Relaxed structures: V4P2O

Hydrostatic pressure was applied to V4P2O. The atoms and the lattice relaxed at each pressure.

V4P2O (P-6m2), at 10 GPa, relaxed in PBEsol (ABINIT):
{"group": "P-6m2", "cell": {"a": 3.429, "c": 8.296}, "sites": [["O", "1f", "2/3", "1/3", 0.5], ["P", "2h", "1/3", "2/3", 0.1574], ["V", "1a", 0, 0, 0], ["V", "1d", "1/3", "2/3", 0.5], ["V", "2i", "2/3", "1/3", 0.2742]]}
